Relaxed surfaces of Th2Re2Si2C (C2/m)

Miller indices refer to the conventional cell with roughly a = 11.2 Å, b = 4.2 Å, c = 7.0 Å, beta = 128.6°. A slab's termination, or an adsorbate's site, needn't be the most stable one. Unless it was free, the lattice is the bulk crystal's, which may come from another functional.

A (20-1) slab (2 C, 4 Re, 4 Si and 4 Th atoms), relaxed in RPBE:
14
Lattice="4.2491 0 0 2.1246 5.6483 0 0 0 24.3608" pbc="T T F"
Si 4.249 3.222 7.834
Th 2.125 0.771 7.952
Re 2.125 3.823 8.916
C 4.249 0.053 9.381
Re 4.249 1.903 9.994
Si 2.125 2.61 11.062
Th 4.249 5.039 11.09
Th 4.249 1.824 13.271
Si 2.125 4.253 13.299
Re 4.249 4.961 14.367
C 2.125 1.162 14.98
Re 2.125 3.04 15.445
Th 4.249 0.444 16.409
Si 4.249 3.641 16.527

A (20-1) slab with C added as an adsorbate (5 C, 8 Re, 8 Si and 8 Th atoms), relaxed in RPBE with the first 14 atoms held:
29
Lattice="2.1246 5.6483 0 -8.4982 0 0 0 0 24.3608" pbc="T T F"
Si -4.249 3.222 6.584
Si 0 3.222 6.584
Th -6.374 0.771 6.702
Th -2.125 0.771 6.702
Re -6.374 3.823 7.666
Re -2.125 3.823 7.666
C -4.249 0.053 8.131
C 0 0.053 8.131
Re -4.249 1.903 8.744
Re 0 1.903 8.744
Si -6.374 2.61 9.812
Si -2.125 2.61 9.812
Th -4.249 5.039 9.84
Th 0 5.039 9.84
Th -4.26 1.782 12.001
Th 0.002 1.834 12.022
Si -2.134 4.24 12.034
Si -6.365 4.284 12.056
Re -0.032 4.967 13.079
Re -4.233 4.879 13.186
C -2.143 1.18 13.637
C -6.364 1.107 13.721
Re -6.373 3.004 14.164
Re -2.2 3 14.359
Th -0.019 0.504 15.178
Si 0.037 3.675 15.196
Th -4.283 0.594 15.341
Si -4.512 3.875 15.525
C -3.143 2.623 15.988

A (20-1) slab with C added as an adsorbate (5 C, 8 Re, 8 Si and 8 Th atoms), relaxed in RPBE with the first 14 atoms held:
29
Lattice="2.1246 5.6483 0 -8.4982 0 0 0 0 24.3608" pbc="T T F"
Si -4.249 3.222 6.584
Si 0 3.222 6.584
Th -6.374 0.771 6.702
Th -2.125 0.771 6.702
Re -6.374 3.823 7.666
Re -2.125 3.823 7.666
C -4.249 0.053 8.131
C 0 0.053 8.131
Re -4.249 1.903 8.744
Re 0 1.903 8.744
Si -6.374 2.61 9.812
Si -2.125 2.61 9.812
Th -4.249 5.039 9.84
Th 0 5.039 9.84
Th -4.27 1.811 12.044
Th 0.024 1.802 12.022
Si -6.398 4.218 12.035
Si -2.099 4.261 11.999
Re -4.253 4.91 12.994
Re 0.006 4.978 13.083
C -2.109 1.192 13.668
C -6.41 1.072 13.846
Re -2.083 3.078 14.167
Re -6.401 3.09 14.293
Si -4.206 3.661 15.118
Th -4.152 0.592 15.322
Th -0.133 0.594 15.323
C -6.397 1.256 15.345
Si -0.045 3.827 15.332

A (20-1) slab with C added as an adsorbate (5 C, 8 Re, 8 Si and 8 Th atoms), relaxed in RPBE with the first 14 atoms held:
29
Lattice="2.1246 5.6483 0 -8.4982 0 0 0 0 24.3608" pbc="T T F"
Si -4.249 3.222 6.584
Si 0 3.222 6.584
Th -6.374 0.771 6.702
Th -2.125 0.771 6.702
Re -6.374 3.823 7.666
Re -2.125 3.823 7.666
C -4.249 0.053 8.131
C 0 0.053 8.131
Re -4.249 1.903 8.744
Re 0 1.903 8.744
Si -6.374 2.61 9.812
Si -2.125 2.61 9.812
Th -4.249 5.039 9.84
Th 0 5.039 9.84
Th -4.193 1.785 12.002
Si -6.411 4.296 12.011
Th 0.001 1.815 12.082
Si -2.131 4.263 12.077
Re -4.265 4.92 13.147
Re -0.037 4.965 13.267
C -6.388 1.133 13.641
C -2.203 1.258 13.71
Re -6.188 3.04 14.095
Re -2.056 3.114 14.291
Si 0.225 3.1 15.272
Th -0.331 0.199 15.367
Th -4.454 0.666 15.376
Si -4.206 3.868 15.436
C -0.622 4.725 15.397

A (20-1) slab with O added as an adsorbate (4 C, 1 O, 8 Re, 8 Si and 8 Th atoms), relaxed in RPBE with the first 14 atoms held:
29
Lattice="2.1246 5.6483 0 -8.4982 0 0 0 0 24.3608" pbc="T T F"
Si -4.249 3.222 6.584
Si 0 3.222 6.584
Th -6.374 0.771 6.702
Th -2.125 0.771 6.702
Re -6.374 3.823 7.666
Re -2.125 3.823 7.666
C -4.249 0.053 8.131
C 0 0.053 8.131
Re -4.249 1.903 8.744
Re 0 1.903 8.744
Si -6.374 2.61 9.812
Si -2.125 2.61 9.812
Th -4.249 5.039 9.84
Th 0 5.039 9.84
Th -4.277 1.786 12.049
Si -2.145 4.249 11.996
Th 0.032 1.801 12.095
Si -6.354 4.259 12.055
Re -0.008 4.975 13.035
Re -4.242 4.998 13.117
C -2.163 1.169 13.673
C -6.334 1.159 13.797
Re -2.167 3.065 14.132
Re -6.323 3.059 14.202
Si -0.012 3.473 15.043
Si -4.229 3.731 15.28
Th -3.996 0.535 15.445
Th -0.318 0.465 15.465
O -2.151 0.349 16.619

A (20-1) slab with O added as an adsorbate (4 C, 1 O, 8 Re, 8 Si and 8 Th atoms), relaxed in RPBE with the first 14 atoms held:
29
Lattice="2.1246 5.6483 0 -8.4982 0 0 0 0 24.3608" pbc="T T F"
Si -4.249 3.222 6.584
Si 0 3.222 6.584
Th -6.374 0.771 6.702
Th -2.125 0.771 6.702
Re -6.374 3.823 7.666
Re -2.125 3.823 7.666
C -4.249 0.053 8.131
C 0 0.053 8.131
Re -4.249 1.903 8.744
Re 0 1.903 8.744
Si -6.374 2.61 9.812
Si -2.125 2.61 9.812
Th -4.249 5.039 9.84
Th 0 5.039 9.84
Th -4.222 1.819 12.031
Th -0.024 1.819 12.046
Si -6.398 4.257 12.04
Si -2.098 4.259 12.064
Re -4.248 4.975 12.996
Re 0.003 5.011 13.145
C -6.365 1.172 13.658
C -2.145 1.178 13.817
Re -6.352 3.056 14.201
Re -2.139 3.081 14.235
Si 0.007 3.584 15.184
Si -4.25 3.74 15.234
Th -8.313 0.461 15.274
Th -4.437 0.495 15.283
O -4.256 5.23 16.343

A (20-1) slab (4 C, 8 Re, 8 Si and 8 Th atoms), relaxed in RPBE with the first 14 atoms held:
28
Lattice="2.1246 5.6483 0 -8.4982 0 0 0 0 24.3608" pbc="T T F"
Si -4.249 3.222 6.584
Si 0 3.222 6.584
Th -6.374 0.771 6.702
Th -2.125 0.771 6.702
Re -6.374 3.823 7.666
Re -2.125 3.823 7.666
C -4.249 0.053 8.131
C 0 0.053 8.131
Re -4.249 1.903 8.744
Re 0 1.903 8.744
Si -6.374 2.61 9.812
Si -2.125 2.61 9.812
Th -4.249 5.039 9.84
Th 0 5.039 9.84
Th -4.25 1.813 12.019
Th 0 1.814 12.016
Si -6.374 4.243 12.043
Si -2.125 4.242 12.043
Re -4.249 4.947 13.11
Re 0 4.946 13.111
C -6.375 1.147 13.723
C -2.123 1.147 13.723
Re -6.375 3.026 14.188
Re -2.122 3.026 14.188
Th -4.246 0.428 15.155
Th -0.003 0.432 15.154
Si -4.249 3.623 15.265
Si 0.001 3.635 15.277

A (20-1) slab with H added as an adsorbate (4 C, 1 H, 8 Re, 8 Si and 8 Th atoms), relaxed in RPBE with the first 14 atoms held:
29
Lattice="2.1246 5.6483 0 -8.4982 0 0 0 0 24.3608" pbc="T T F"
Si -4.249 3.222 6.584
Si 0 3.222 6.584
Th -6.374 0.771 6.702
Th -2.125 0.771 6.702
Re -6.374 3.823 7.666
Re -2.125 3.823 7.666
C -4.249 0.053 8.131
C 0 0.053 8.131
Re -4.249 1.903 8.744
Re 0 1.903 8.744
Si -6.374 2.61 9.812
Si -2.125 2.61 9.812
Th -4.249 5.039 9.84
Th 0 5.039 9.84
Th -4.244 1.828 12.028
Th -0.005 1.821 12.021
Si -6.382 4.258 12.053
Si -2.115 4.26 12.064
Re -4.249 4.984 13.061
Re 0 4.977 13.122
C -6.385 1.176 13.73
C -2.113 1.179 13.743
Re -6.38 3.067 14.208
Re -2.116 3.063 14.223
Th -4.274 0.486 15.219
Th 0.023 0.505 15.221
Si -4.251 3.695 15.207
Si 0.005 3.722 15.308
H -4.243 5.173 16.27

A (20-1) slab (3 C, 6 Re, 6 Si and 6 Th atoms), relaxed in r2SCAN:
21
Lattice="4.236 0 0 2.118 5.6253 0 0 0 29.7554" pbc="T T F"
Si 4.236 3.237 7.873
Th 2.118 0.81 7.952
Re 2.118 3.834 8.91
C 4.236 0.067 9.381
Re 4.236 1.903 9.993
Si 2.118 2.612 11.018
Th 4.236 5.021 11.069
Th 4.236 1.83 13.26
Si 2.118 4.287 13.317
Re 4.236 4.971 14.313
C 2.118 1.201 14.878
Re 2.118 3.056 15.442
Si 4.236 3.74 16.438
Th 4.236 0.572 16.495
Th 2.118 3.006 18.686
Si 4.236 5.414 18.737
Re 4.236 0.498 19.762
C 4.236 2.334 20.374
Re 4.236 4.193 20.845
Th 2.118 1.591 21.803
Si 2.118 4.79 21.883
